Relaxed structures from a DFT study of Pd vacancy in Pd2Al3 (P-3m1)

They can include metastable forms and reference structures, such as a clean host or a free molecule. Learned potentials proposed many of the starting structures, and made any amorphous part.

A periodic cell (Al81Pd53), relaxed in r2SCAN:
134
Lattice="12.6537 0 0 -6.3269 10.9584 0 0 0 15.4867" pbc="T T T"
Al 6.327 3.649 0.011
Al -4.214 7.308 0.011
Al 0 7.311 0.007
Al 4.215 7.308 0.011
Al -2.105 10.957 0.007
Al 2.106 10.957 0.007
Pd 4.191 2.446 0.814
Pd 8.464 2.446 0.814
Pd -2.104 6.059 0.814
Pd 2.105 6.059 0.814
Pd 6.327 6.088 0.816
Pd 0.001 9.741 0.81
Pd -4.241 9.76 0.814
Pd 4.242 9.76 0.814
Al 2.111 1.217 1.815
Al 6.327 1.229 1.823
Al 10.544 1.217 1.816
Al 0 4.872 1.815
Al 4.22 4.872 1.829
Al 8.435 4.872 1.829
Al -2.118 8.518 1.823
Al 2.119 8.518 1.823
Al 6.327 8.522 1.829
Al 0.001 2.436 3.274
Al 4.227 2.437 3.334
Al 8.428 2.437 3.334
Al -2.114 6.095 3.334
Al 2.115 6.095 3.334
Al 6.327 6.088 3.335
Al -4.214 9.733 3.334
Al 0.001 9.741 3.328
Al 4.215 9.733 3.334
Pd 2.098 1.225 4.33
Pd 6.327 1.216 4.349
Pd 10.556 1.225 4.33
Pd 0 4.858 4.33
Pd -2.107 8.524 4.349
Pd 2.108 8.524 4.349
Pd 4.216 4.87 4.352
Pd 8.438 4.87 4.352
Pd 6.327 8.526 4.352
Al 0 0.002 5.17
Al 4.212 0.004 5.152
Al 8.442 0.004 5.152
Al -2.107 3.652 5.17
Al 2.108 3.652 5.17
Al 6.327 3.654 5.159
Al -4.218 7.306 5.159
Al 0 7.299 5.152
Al 4.219 7.306 5.159
Pd 0 2.436 5.968
Pd 4.215 2.434 5.971
Pd 8.44 2.434 5.971
Pd -2.105 6.086 5.971
Pd 2.106 6.086 5.971
Pd 6.327 6.089 5.977
Pd -4.218 9.745 5.971
Pd 0 9.741 5.97
Pd 4.219 9.745 5.971
Al 2.106 1.22 6.987
Al 6.327 1.215 6.988
Al 10.549 1.22 6.987
Al 0 4.867 6.987
Al 4.218 4.87 6.991
Al 8.437 4.87 6.991
Al -2.106 8.525 6.988
Al 2.106 8.525 6.988
Al 6.327 8.525 6.991
Al 0 2.436 8.5
Al 4.217 2.434 8.496
Al 8.438 2.434 8.496
Al -2.106 6.088 8.496
Al 2.107 6.088 8.496
Al 6.327 6.089 8.498
Al -4.217 9.744 8.496
Al 0 9.741 8.495
Al 4.218 9.744 8.496
Pd 2.11 1.218 9.513
Pd 6.327 1.218 9.512
Pd 10.544 1.218 9.513
Pd 0.001 4.872 9.513
Pd 4.218 4.871 9.513
Pd 8.436 4.871 9.513
Pd -2.108 8.524 9.512
Pd 2.109 8.524 9.512
Pd 6.327 8.524 9.513
Al 0 0.005 10.334
Al 4.217 0.001 10.328
Al 8.437 0.001 10.328
Al -2.105 3.651 10.334
Al 2.106 3.651 10.334
Al 6.327 3.653 10.328
Al -4.217 7.306 10.328
Al 0 7.305 10.328
Al 4.218 7.306 10.328
Pd 4.216 2.435 11.138
Pd 8.439 2.436 11.138
Pd -2.107 6.087 11.138
Pd 2.108 6.087 11.138
Pd 6.327 6.089 11.138
Pd -4.218 9.743 11.138
Pd 0 9.741 11.14
Pd 4.219 9.743 11.138
Pd 0.001 2.436 11.152
Al 2.096 1.226 12.164
Al 6.327 1.217 12.153
Al 10.559 1.226 12.164
Al 0 4.855 12.163
Al 4.217 4.87 12.157
Al 8.437 4.87 12.157
Al -2.108 8.524 12.153
Al 2.109 8.524 12.153
Al 6.327 8.525 12.157
Al 0.001 2.436 13.739
Al 4.224 2.437 13.66
Al 8.431 2.437 13.66
Al -2.113 6.092 13.66
Al 2.114 6.092 13.66
Al 6.327 6.089 13.662
Al -4.216 9.736 13.66
Al 0.001 9.741 13.66
Al 4.217 9.736 13.66
Pd 2.108 1.219 14.69
Pd 6.327 1.222 14.68
Pd 10.546 1.219 14.69
Pd 0.001 4.87 14.69
Pd 4.217 4.87 14.678
Pd 8.438 4.87 14.678
Pd -2.111 8.522 14.68
Pd 2.113 8.522 14.68
Pd 6.327 8.525 14.678
Al 0 0.073 15.451
Al -2.046 3.617 15.45
Al 2.047 3.617 15.451

A periodic cell (Al81Pd53), relaxed in r2SCAN:
134
Lattice="12.6537 0 0 -6.3269 10.9584 0 0 0 15.4867" pbc="T T T"
Al 4.215 0 0.01
Al 6.317 3.644 0.012
Al -4.215 7.317 0.018
Al -0.003 7.311 0.018
Al 4.21 7.306 0.006
Al 2.101 10.954 0.002
Pd 4.18 2.444 0.836
Pd 8.457 2.454 0.812
Pd -2.108 6.063 0.813
Pd 2.102 6.062 0.809
Pd 6.327 6.08 0.811
Pd -0.005 9.74 0.804
Pd -4.246 9.779 0.838
Pd 4.244 9.76 0.81
Al 6.333 1.231 1.824
Al 10.48 1.243 1.791
Al 2.104 1.301 1.833
Al 0 4.867 1.809
Al 4.222 4.879 1.83
Al 8.435 4.873 1.835
Al 6.318 8.433 1.81
Al -2.112 8.513 1.82
Al 2.109 8.515 1.815
Pd 0.003 0.005 2.58
Al 8.428 2.428 3.341
Al 0.075 2.473 3.329
Al -2.101 6.1 3.337
Al 2.114 6.096 3.331
Al 6.32 6.084 3.346
Al 0.002 9.742 3.326
Al 4.214 2.433 3.353
Al -4.163 9.7 3.371
Al 4.144 9.688 3.352
Pd 6.305 1.206 4.348
Pd 10.592 1.213 4.323
Pd 0.026 4.842 4.325
Pd -2.103 8.551 4.349
Pd 4.199 4.852 4.353
Pd 8.437 4.866 4.357
Pd 2.101 8.52 4.351
Pd 6.33 8.556 4.352
Al 8.444 0.009 5.144
Al 6.332 3.653 5.143
Al -0.003 7.292 5.15
Al 4.157 0.04 5.201
Al 0.09 0.052 5.248
Al 2.114 3.569 5.198
Al -2.108 3.65 5.151
Al 4.222 7.299 5.155
Al 8.435 7.296 5.159
Pd 4.225 2.436 5.962
Pd 8.445 2.429 5.965
Pd -0.006 2.455 5.98
Pd -2.099 6.084 5.965
Pd 2.105 6.078 5.967
Pd 6.324 6.088 5.973
Pd -4.202 9.727 5.979
Pd 0.001 9.739 5.968
Pd 4.223 9.746 5.977
Al 2.11 1.221 6.914
Al 6.338 1.209 6.984
Al 10.551 1.223 6.988
Al -0.002 4.879 6.994
Al 4.217 4.876 6.989
Al 8.442 4.872 6.988
Al -2.09 8.511 6.995
Al 2.105 8.52 6.989
Al 6.33 8.522 6.993
Al 0.012 2.432 8.502
Al 4.206 2.428 8.484
Al 8.442 2.433 8.492
Al -2.105 6.087 8.499
Al 2.106 6.087 8.493
Al 6.328 6.092 8.496
Al 0.001 9.741 8.494
Al 4.221 9.746 8.497
Al -4.214 9.755 8.495
Pd 2.113 1.219 9.497
Pd 6.327 1.218 9.505
Pd 10.546 1.218 9.512
Pd 0.002 4.874 9.521
Pd 4.217 4.872 9.508
Pd 8.436 4.872 9.504
Pd -2.106 8.525 9.518
Pd 2.11 8.524 9.514
Pd 6.328 8.526 9.512
Al 0.005 0.008 10.324
Al 4.216 0.004 10.317
Al 8.437 0.002 10.325
Al 2.107 3.65 10.324
Al -2.105 3.653 10.331
Al 6.327 3.655 10.324
Al -4.217 7.307 10.323
Al 0.001 7.307 10.324
Al 4.219 7.307 10.324
Pd 4.22 2.438 11.128
Pd 8.435 2.439 11.13
Pd -2.109 6.088 11.143
Pd 2.11 6.088 11.141
Pd 6.327 6.089 11.134
Pd -4.218 9.742 11.136
Pd 0.001 9.742 11.144
Pd 4.219 9.743 11.136
Pd -0.001 2.439 11.151
Al 2.1 1.227 12.146
Al 6.324 1.221 12.149
Al 10.555 1.229 12.153
Al -0.001 4.857 12.164
Al 4.217 4.868 12.155
Al 8.435 4.872 12.154
Al -2.115 8.528 12.155
Al 2.111 8.527 12.152
Al 6.329 8.528 12.151
Al 0.002 2.438 13.734
Al 4.226 2.439 13.654
Al 8.415 2.445 13.653
Al -2.122 6.094 13.664
Al 2.114 6.091 13.659
Al 6.326 6.083 13.659
Al -4.217 9.748 13.66
Al -0.002 9.747 13.66
Al 4.215 9.743 13.654
Pd 2.129 1.222 14.668
Pd 6.319 1.224 14.682
Pd 10.525 1.225 14.669
Pd -0.003 4.876 14.687
Pd 4.211 4.863 14.681
Pd 8.433 4.871 14.68
Pd -2.119 8.528 14.683
Pd 2.11 8.521 14.675
Pd 6.328 8.531 14.671
Al 0 0.104 15.4
Al -2.045 3.621 15.445
Al 2.034 3.616 15.45

A periodic cell (Al81Pd53), relaxed in r2SCAN:
134
Lattice="12.6537 0 0 -6.3269 10.9584 0 0 0 15.4867" pbc="T T T"
Al 6.312 3.632 0.018
Al -0.006 7.303 0.004
Al 4.207 7.3 0.007
Al 8.432 7.307 0.012
Al -2.117 10.949 0.011
Al 2.097 10.946 0.019
Pd 4.165 2.428 0.839
Pd 8.451 2.434 0.814
Pd -2.121 6.048 0.813
Pd 2.099 6.044 0.81
Pd 6.328 6.079 0.811
Pd -0.008 9.733 0.805
Pd 4.23 9.747 0.809
Pd -4.251 9.757 0.836
Al 2.029 1.168 1.835
Al 6.328 1.213 1.821
Al 10.541 1.207 1.81
Al -0.061 4.9 1.791
Al 4.286 4.911 1.81
Al 8.427 4.857 1.836
Al -2.124 8.499 1.825
Al 2.109 8.515 1.816
Al 6.315 8.503 1.831
Pd 2.101 3.637 2.582
Al -0.001 2.339 3.331
Al 8.424 2.41 3.338
Al -2.112 6.086 3.342
Al 6.32 6.084 3.347
Al -0.006 9.726 3.327
Al 4.208 9.72 3.332
Al 4.273 2.394 3.372
Al 2.111 6.167 3.352
Al -4.224 9.734 3.353
Pd 6.299 1.186 4.349
Pd 10.576 1.197 4.327
Pd 0.021 4.82 4.324
Pd -2.116 8.536 4.349
Pd 4.186 4.839 4.352
Pd 8.434 4.859 4.358
Pd 2.102 8.519 4.351
Pd 6.327 8.537 4.353
Al -0.01 7.282 5.145
Al 8.432 7.288 5.143
Al 0.069 0.025 5.199
Al 4.146 0.021 5.201
Al 2.103 3.536 5.249
Al 6.329 3.645 5.159
Al 10.541 3.641 5.152
Al 4.219 7.293 5.155
Al 2.113 10.955 5.151
Pd -0.026 2.418 5.981
Pd 4.232 2.416 5.98
Pd 8.438 2.417 5.966
Pd -2.106 6.071 5.966
Pd 2.101 6.068 5.978
Pd 6.319 6.078 5.973
Pd -4.222 9.722 5.963
Pd -0.004 9.728 5.969
Pd 4.218 9.737 5.968
Al 2.1 1.202 6.915
Al 6.34 1.195 6.996
Al 10.53 1.202 6.995
Al -0.008 4.851 6.989
Al 4.214 4.856 6.994
Al 8.431 4.852 6.989
Al -2.103 8.505 6.985
Al 2.103 8.516 6.989
Al 6.316 8.508 6.989
Al 0.003 2.413 8.502
Al 4.201 2.412 8.496
Al 8.432 2.42 8.5
Al -2.11 6.071 8.493
Al 2.1 6.071 8.498
Al 6.318 6.072 8.497
Al -4.224 9.742 8.485
Al -0.006 9.727 8.495
Al 4.212 9.731 8.494
Pd 2.103 1.201 9.497
Pd 6.321 1.202 9.519
Pd 10.536 1.202 9.521
Pd -0.006 4.857 9.513
Pd 4.21 4.855 9.513
Pd 8.428 4.857 9.505
Pd -2.116 8.511 9.506
Pd 2.102 8.509 9.515
Pd 6.319 8.511 9.508
Al 2.098 3.632 10.325
Al 6.319 3.639 10.324
Al 10.54 3.637 10.332
Al -0.008 7.291 10.325
Al 4.21 7.292 10.325
Al 8.427 7.292 10.325
Al -2.12 10.946 10.318
Al 2.102 10.944 10.325
Al 6.322 10.949 10.325
Pd 4.21 2.422 11.136
Pd 8.429 2.422 11.143
Pd -2.119 6.074 11.131
Pd 2.101 6.073 11.137
Pd 6.319 6.074 11.134
Pd -4.226 9.725 11.128
Pd -0.007 9.727 11.145
Pd 4.212 9.727 11.141
Pd -0.01 2.421 11.152
Al 2.09 1.209 12.147
Al -2.12 8.512 12.15
Al 6.314 1.208 12.156
Al 10.55 1.213 12.165
Al -0.011 4.843 12.153
Al 4.208 4.853 12.152
Al 8.428 4.858 12.155
Al 2.101 8.507 12.153
Al 6.323 8.512 12.155
Al -0.008 2.419 13.735
Al 4.205 2.418 13.661
Al 8.418 2.431 13.664
Al -2.134 6.088 13.654
Al 2.099 6.077 13.655
Al 6.324 6.079 13.66
Al -4.223 9.72 13.655
Al -0.013 9.727 13.661
Al 4.212 9.723 13.66
Pd 2.108 1.186 14.669
Pd 6.311 1.211 14.684
Pd 10.531 1.205 14.687
Pd -0.023 4.872 14.67
Pd 4.205 4.853 14.672
Pd 8.427 4.86 14.681
Pd -2.125 8.515 14.683
Pd 2.105 8.511 14.676
Pd 6.324 8.52 14.682
Al -2.055 3.601 15.446
Al 2.012 3.588 15.401
Al -0.012 0.071 15.45
